Relaxed crystal structures

SnSe3 (P21/m), relaxed in r2SCAN+rVV10:
{"group": "P2_1/m", "cell": {"a": 5.82, "b": 4.111, "c": 9.553, "beta": 107.5}, "sites": [["Sn", "2e", 0.2105, 0.25, 0.402], ["Se", "2e", 0.689, 0.25, 0.3891], ["Se", "2e", 0.7128, 0.25, 0.95], ["Se", "2e", 0.9953, 0.25, 0.8378]]}

GeSe3 (P21/m), relaxed in r2SCAN+rVV10:
{"group": "P2_1/m", "cell": {"a": 5.649, "b": 3.915, "c": 9.411, "beta": 108.17}, "sites": [["Ge", "2e", 0.2294, 0.25, 0.4119], ["Se", "2e", 0.6818, 0.25, 0.395], ["Se", "2e", 0.7064, 0.25, 0.9387], ["Se", "2e", 1.0057, 0.25, 0.8353]]}

PbSe3 (P21/m), relaxed in r2SCAN+rVV10:
{"group": "P2_1/m", "cell": {"a": 6.066, "b": 4.195, "c": 9.631, "beta": 105.52}, "sites": [["Pb", "2e", 0.2192, 0.25, 0.4126], ["Se", "2e", 0.6929, 0.25, 0.3772], ["Se", "2e", 0.7371, 0.25, 0.9452], ["Se", "2e", 1.0277, 0.25, 0.8505]]}

SnTe3 (P21/m), relaxed in r2SCAN+rVV10:
{"group": "P2_1/m", "cell": {"a": 6.249, "b": 4.398, "c": 10.266, "beta": 107.96}, "sites": [["Sn", "2e", 0.2129, 0.25, 0.4073], ["Te", "2e", 0.6833, 0.25, 0.3829], ["Te", "2e", 0.6888, 0.25, 0.9376], ["Te", "2e", 1.0168, 0.25, 0.8285]]}

SnS3 (P21/m), relaxed in r2SCAN+rVV10:
{"group": "P2_1/m", "cell": {"a": 5.49, "b": 3.885, "c": 9.605, "beta": 107.63}, "sites": [["Sn", "2e", 0.163, 0.25, 0.3666], ["S", "2e", 0.7212, 0.25, 0.4451], ["S", "2e", 0.5376, 0.25, 0.8669], ["S", "2e", 1.2441, 0.25, 0.9318]]}

SnSe3 (P21/m), relaxed in r2SCAN+rVV10:
{"group": "P2_1/m", "cell": {"a": 5.742, "b": 4.151, "c": 9.823, "beta": 109.45}, "sites": [["Sn", "2e", 0.1268, 0.25, 0.3592], ["Se", "2e", 0.7161, 0.25, 0.4481], ["Se", "2e", 0.539, 0.25, 0.8527], ["Se", "2e", 0.2192, 0.25, 0.9264]]}

PbS3 (P21/m), relaxed in r2SCAN+rVV10:
{"group": "P2_1/m", "cell": {"a": 5.826, "b": 3.915, "c": 9.501, "beta": 100.47}, "sites": [["Pb", "2e", 0.2145, 0.25, 0.3772], ["S", "2e", 0.726, 0.25, 0.4267], ["S", "2e", 0.55, 0.25, 0.8682], ["S", "2e", 0.2701, 0.75, 0.9445]]}
